Relaxed structures from a DFT study of one Mg atom on free-standing monolayer 1T-ZrS2 with two S vacancies, one in each face and as close as they can be

They can include metastable forms and reference structures, such as a clean host or a free molecule. Learned potentials proposed many of the starting structures, and made any amorphous part.

A slab (MgS30Zr16), relaxed in r2SCAN+rVV10:
47
Lattice="14.7135 0 0 -7.3568 12.7423 0 0 0 17" pbc="T T F"
S 4.816 2.783 6.639
S 0.785 2.618 6.731
S -4.701 12.12 6.731
S -0.985 5.824 6.848
S 2.773 5.827 6.808
S -2.81 8.983 6.849
S 0.905 9.021 6.847
S -0.926 12.236 6.808
S 11.945 2.644 6.944
S 10.092 5.829 6.932
S 8.258 9.026 6.943
S 8.345 2.676 6.957
S 6.486 5.892 6.958
S 4.604 9.102 7.007
S 2.825 12.183 7.008
Zr 2.904 1.681 7.64
Zr 0.907 4.838 8.221
Zr -2.716 11.115 8.221
Zr 6.496 1.615 8.308
Zr 4.641 4.82 8.31
Zr 2.707 7.893 8.299
Zr -0.935 7.958 8.28
Zr 0.83 11.144 8.299
Zr 10.109 1.584 8.433
Zr -0.963 1.818 8.375
Zr 11.915 4.835 8.39
Zr 10.143 7.906 8.389
Zr 6.422 7.965 8.432
Zr -6.267 11.004 8.373
Zr 8.295 4.792 8.494
Zr 4.323 10.994 8.637
S 4.391 0.604 9.565
S 2.715 3.5 9.565
S 12.121 0.504 9.749
S 0.888 6.857 9.736
S -0.977 10.086 9.736
S 6.495 10.247 9.749
S 8.226 0.528 9.823
S -0.807 3.727 9.847
S 6.396 3.695 9.812
S -2.716 6.931 9.841
S 4.568 6.863 9.823
S -4.536 10.183 9.844
S 10.14 3.714 9.885
S 8.284 6.928 9.884
S 2.597 9.997 9.942
Mg 1.954 1.115 10.36

A slab (MgS30Zr16), relaxed in r2SCAN+rVV10:
47
Lattice="14.7135 0 0 -7.3568 12.7423 0 0 0 17" pbc="T T F"
S 0.909 2.629 6.674
S 4.734 2.746 6.724
S 11.842 2.697 6.739
S 2.814 5.852 6.745
S -0.969 5.839 6.76
S -2.813 9.002 6.826
S 0.914 9.018 6.799
S -4.715 12.159 6.796
S -0.929 12.24 6.774
S 8.288 2.683 6.886
S 6.48 5.896 6.911
S 10.08 5.851 6.855
S 8.259 9.045 6.934
S 2.817 12.165 6.897
S 4.63 9.089 6.952
Zr 2.907 1.635 7.904
Zr -1.015 1.796 8.045
Zr 0.929 4.835 8.112
Zr -0.933 7.943 8.218
Zr 2.715 7.89 8.236
Zr -2.712 11.137 8.232
Zr 0.829 11.133 8.232
Zr 6.479 1.601 8.317
Zr 10.09 1.586 8.3
Zr 4.655 4.805 8.302
Zr 11.915 4.792 8.279
Zr 10.165 7.875 8.347
Zr 8.291 4.781 8.42
Zr 6.428 7.936 8.417
Zr -6.278 10.983 8.375
Zr 4.337 11.003 8.537
S 12.148 0.538 9.573
S 4.481 0.569 9.608
S 8.273 0.507 9.742
S -0.804 3.643 9.727
S 2.715 3.628 9.659
S 0.898 6.84 9.667
S -0.946 10.068 9.701
S 6.47 10.234 9.733
S 6.413 3.688 9.796
S 10.167 3.678 9.792
S -2.703 6.889 9.759
S 4.548 6.885 9.778
S 8.297 6.908 9.842
S -4.55 10.137 9.822
S 2.618 10.007 9.86
Mg 1.005 1.968 10.326

A slab (MgS30Zr16), relaxed in r2SCAN+rVV10:
47
Lattice="14.7135 0 0 -7.3568 12.7423 0 0 0 17" pbc="T T F"
S 0.941 2.644 6.832
S 11.862 2.679 6.751
S 2.822 5.844 6.833
S 10.062 5.812 6.791
S -0.91 5.858 6.799
S 8.25 8.937 6.751
S -2.741 9.029 6.799
S 0.952 9.047 6.841
S -4.599 12.239 6.832
S -0.887 12.267 6.833
S 4.656 2.691 6.85
S 8.259 2.661 6.922
S 6.432 5.826 6.922
S 4.619 9.121 6.976
S 2.85 12.185 6.976
Zr 2.887 1.669 8.183
Zr -1.018 1.986 8.171
Zr -2.803 4.88 8.248
Zr -4.533 7.878 8.248
Zr -0.929 7.961 8.244
Zr -6.149 10.871 8.171
Zr 10.063 1.647 8.323
Zr 0.943 4.85 8.26
Zr 2.717 7.897 8.294
Zr 6.456 7.895 8.323
Zr -2.687 11.138 8.26
Zr 0.839 11.151 8.294
Zr 6.469 1.598 8.42
Zr 4.617 4.807 8.42
Zr 8.302 4.795 8.402
Zr 4.326 10.995 8.586
S 4.532 0.534 9.735
S 12.163 0.559 9.682
S 2.726 3.661 9.734
S 0.899 6.903 9.739
S -0.932 10.073 9.739
S 6.564 10.258 9.682
S 8.307 0.532 9.82
S 6.455 3.729 9.849
S 10.163 3.735 9.783
S -0.884 3.773 9.767
S -2.716 6.929 9.766
S 4.612 6.932 9.819
S 8.314 6.937 9.783
S -4.533 10.094 9.767
S 2.644 10.024 9.939
Mg 7.129 12.614 10.249
